Relaxed surfaces of V2S2O11 (C2)

Miller indices refer to the conventional cell with roughly a = 8.7 Å, b = 4.9 Å, c = 8.6 Å, beta = 105.7°. A slab's termination, or an adsorbate's site, needn't be the most stable one. Unless it was free, the lattice is the bulk crystal's, which may come from another functional.

A (001) slab (22 O, 4 S and 4 V atoms), relaxed in r2SCAN+rVV10:
30
Lattice="4.9232 0 0 -2.4616 4.3549 0 0 0 30.707" pbc="T T F"
O -2.069 4.129 7.3
S 2.399 4.19 8.636
O 3.553 0.657 8.708
O 1.93 2.824 9.131
O 0.853 0.399 9.633
V 2.688 1.401 10.163
O -1.03 2.268 10.793
O 0.423 4.353 11.219
O 1.438 2.087 11.633
V 0.224 2.936 12.265
O -1.598 3.925 12.851
O -0.53 1.503 13.262
O 1.08 3.681 13.728
S -0.083 0.152 13.803
O 0.331 0.254 15.152
O 2.793 1.777 15.555
S 2.379 1.879 16.904
O 1.08 2.705 16.979
O 1.932 0.528 17.445
O 3.325 2.461 17.856
V 0.224 3.45 18.442
O 1.438 4.299 19.074
O 0.423 2.033 19.488
O -1.03 4.118 19.914
V 0.227 0.63 20.544
O 3.315 1.632 21.074
O 1.93 3.562 21.576
O 1.092 1.374 21.999
S 2.399 2.196 22.071
O 2.854 2.257 23.407

A (001) slab (33 O, 6 S and 6 V atoms), relaxed in r2SCAN+rVV10 with the first 17 atoms held:
45
Lattice="4.9232 0 0 -2.4616 4.3549 0 0 0 38.9879" pbc="T T F"
O 0.341 0.256 15.146
O 2.802 1.775 15.561
S 2.384 1.873 16.909
O 1.083 2.698 16.983
O 1.936 0.521 17.446
O 3.327 2.456 17.865
V 0.231 3.444 18.445
O 1.446 4.297 19.071
O 0.425 2.031 19.494
O -1.016 4.119 19.917
V 0.231 0.618 20.543
O 3.327 1.606 21.123
O 1.936 3.541 21.542
O 1.083 1.364 22.005
S 2.384 2.189 22.079
O 2.802 2.287 23.427
O 0.341 3.806 23.842
O -2.068 4.13 7.292
S 2.401 4.191 8.629
O 3.556 0.657 8.702
O 1.933 2.824 9.125
O 0.856 0.4 9.625
V 2.69 1.403 10.157
O -1.027 2.269 10.787
O 2.886 0.001 11.216
O 1.439 2.091 11.628
V 0.226 2.939 12.262
O -1.596 3.926 12.844
O -0.528 1.505 13.259
O 1.084 3.682 13.726
S -0.079 0.154 13.798
S -0.079 3.908 25.19
O 1.084 0.38 25.262
O -0.528 2.557 25.729
O 3.327 0.136 26.144
V 0.226 1.123 26.726
O 1.439 1.971 27.36
O -2.037 4.061 27.772
O 3.896 1.793 28.201
V 2.69 2.659 28.83
O 0.856 3.662 29.363
O 1.933 1.238 29.863
O -1.368 3.405 30.285
S -0.061 4.226 30.359
O 0.394 4.286 31.695
